Relaxed crystal structures

CoOF (P212121), relaxed in r2SCAN+U:
{"group": "P2_12_12_1", "cell": {"a": 4.796, "b": 4.914, "c": 4.985}, "sites": [["Co", "4a", 0.2212, 0.2303, 0.2751], ["O", "4a", 0.0841, 0.8955, 0.0987], ["F", "4a", 0.0768, 0.3906, 0.9027]]}
